Relaxed structures from a DFT study of the gas-phase protolysis Ni(CH2CHCH2)2 + N2H4 → Ni(CH2CHCH2)(NH2NH) + CH3CHCH2

They can include metastable forms and fragments. Learned potentials proposed many of the starting structures.

A free molecule (3 C, 8 H, 2 N and 1 Ni atoms, singlet), relaxed in ωB97X-D3(BJ):
14
pbc="F F F"
Ni -0.084 -0.281 0.013
C -0.604 1.672 0.097
H -1.174 1.764 -0.837
H -1.051 2.155 0.97
C 0.792 1.483 0.053
H 1.374 1.689 0.961
C 1.374 0.67 -0.948
H 2.425 0.383 -0.86
H 0.977 0.691 -1.971
N -0.069 -2.118 -0.179
H 0.571 -2.561 0.478
N -1.206 -1.686 0.574
H -2.075 -1.901 0.101
H -1.251 -1.961 1.549
